Relaxed surfaces of MgSc8S14Se2H6 (C2)

Miller indices refer to the conventional cell with roughly a = 10.9 Å, b = 10.6 Å, c = 10.9 Å, beta = 89.1°. A slab's termination, or an adsorbate's site, needn't be the most stable one. Unless it was free, the lattice is the bulk crystal's, which may come from another functional.

A (001) slab (6 H, 1 Mg, 14 S, 8 Sc and 2 Se atoms), relaxed in r2SCAN:
31
Lattice="7.6318 0 0 0.2773 7.6267 0 0 0 24.2229" pbc="T T F"
S 1.924 7.455 7.275
H 3.215 3.731 7.631
H 3.152 7.383 7.824
S 6.332 7.611 7.844
Sc 0.076 1.692 8.134
S 1.96 3.699 8.12
S 6.256 3.773 8.097
Sc 7.825 5.767 8.192
H 4.201 0.879 10.112
Sc 6.006 3.797 10.584
Se 0.299 1.887 10.715
S 0.323 5.488 10.681
Sc 2.249 3.789 10.826
S 4.121 1.958 10.915
S 4.127 5.44 10.87
Mg 0.466 7.431 12.111
S 5.802 3.58 13.308
S 2.322 3.7 13.353
Sc 4.041 5.517 13.397
Se 6.012 7.397 13.508
S 2.412 7.503 13.542
Sc 3.896 1.763 13.638
H 6.878 3.46 14.111
Sc 1.861 0.017 16.031
S 3.912 1.512 16.126
S 4.142 5.802 16.103
Sc 6.215 7.612 16.089
S 0.073 1.576 16.379
H 0.416 4.745 16.399
H 4.063 4.549 16.592
S 0.389 5.975 16.948

A (010) slab (12 H, 2 Mg, 28 S, 16 Sc and 4 Se atoms), relaxed in r2SCAN with the first 30 atoms held:
62
Lattice="10.9872 0 0 -0.115 10.9886 0 0 0 23.7556" pbc="T T F"
S 6.674 1.172 10.14
Sc 1.463 4.061 10.092
S 9.773 4.303 10.125
S 1.1 6.686 10.125
Sc 9.409 6.928 10.092
S 4.198 9.817 10.14
Sc 4.027 1.521 10.155
S 3.957 4.02 10.243
S 6.915 6.969 10.243
Sc 6.845 9.468 10.155
S 1.459 1.491 10.266
S 9.413 9.498 10.266
H 7.409 1.901 10.998
H 9.058 3.582 11.008
H 1.814 7.407 11.008
H 3.463 9.087 10.998
S 1.536 3.915 12.749
Sc 4.203 4.191 12.748
Sc 6.67 6.798 12.748
S 9.336 7.073 12.749
Sc 1.289 1.236 12.819
Se 4.007 1.474 12.841
Se 6.865 9.515 12.841
Sc 9.583 9.753 12.819
S 9.756 1.265 12.941
S 6.715 4.269 12.921
S 4.158 6.719 12.921
S 1.117 9.723 12.941
H 0.764 4.661 13.558
H 10.108 6.327 13.558
S 7.264 3.678 6.717
S 3.608 7.31 6.717
H 6.366 4.588 7.13
H 4.506 6.4 7.13
Se 9.502 1.468 7.38
Se 1.37 9.521 7.38
S 4.321 1.252 7.645
Sc 6.871 1.251 7.635
Sc 9.679 4.079 7.61
S 1.203 4.341 7.622
S 9.669 6.648 7.622
Sc 1.193 6.91 7.61
Sc 4.001 9.738 7.635
S 6.551 9.736 7.645
Mg 0 0 8.824
Mg 5.494 0 14.401
Sc 9.389 1.585 15.347
Sc 7.017 3.931 15.32
Sc 3.855 7.058 15.32
Sc 1.484 9.404 15.347
S 1.099 1.126 15.53
S 4.315 4.377 15.491
S 6.557 6.612 15.491
S 9.774 9.863 15.53
S 6.942 1.474 15.713
S 9.377 3.935 15.728
S 1.495 7.053 15.728
S 3.931 9.515 15.713
H 1.926 2.02 16.087
H 3.452 3.562 16.111
H 7.42 7.426 16.111
H 8.947 8.969 16.087

A (111) slab (12 H, 2 Mg, 28 S, 16 Sc and 4 Se atoms), relaxed in r2SCAN with the first 25 atoms held:
62
Lattice="7.6318 0 0 0.1945 13.3306 0 0 0 27.5293" pbc="T T F"
S 4.285 6.446 11.826
S 2.278 3.174 12.015
S 6.144 9.796 12.023
Se 0.579 13.104 12.002
S 6.42 3.264 12.087
S 0.455 6.138 12.063
S 2.675 9.942 12.072
S 4.374 12.802 12.095
H 4.113 0.711 12.612
H 5.294 2.749 12.611
H 0.356 7.373 12.587
H 1.55 9.402 12.573
H 4.279 6.464 13.17
Sc 0.739 4.103 13.737
Sc 4.569 10.701 13.793
Mg 0.657 13.056 14.535
H 5.462 5.737 15.054
S 0.615 2.054 15.293
S 2.43 5.111 15.277
S 4.559 8.705 15.3
S 6.341 11.78 15.311
S 6.579 5.095 15.438
Se 2.719 11.842 15.372
S 4.454 1.901 15.468
S 0.715 8.507 15.452
Sc 0.437 13.155 7.928
S 2.136 0.778 8.942
S 4.259 4.312 8.963
S 6.011 7.441 9.028
S 0.528 11.009 9.003
S 6.194 0.821 9.147
Se 2.337 7.547 9.102
S 0.42 4.178 9.186
S 4.348 10.94 9.215
H 4.299 3.077 9.499
Mg 0.229 8.669 9.855
Sc 6.176 5.343 10.322
Sc 2.334 5.24 10.411
Sc 4.335 8.678 10.379
Sc 2.489 12.044 10.437
Sc 0.527 2.067 10.537
Sc 6.239 11.914 10.56
Sc 2.51 3.126 16.691
Sc 6.502 9.512 16.744
Sc 4.705 13.075 16.683
Sc 2.58 9.496 16.751
Sc 6.375 2.919 16.852
Sc 0.797 6.353 16.881
H 3.543 6.826 17.819
H 0.668 11.758 17.787
H 5.625 6.735 17.991
S 4.557 10.786 18.095
S 2.631 0.883 18.285
S 4.466 3.992 18.326
Se 0.658 4.062 18.334
S 6.159 0.821 18.442
S 2.545 7.503 18.412
S 6.629 7.521 18.41
S 0.72 10.542 18.353
H 1.568 0.423 18.968
H 4.711 10.719 19.424
Sc 4.459 2.025 19.498
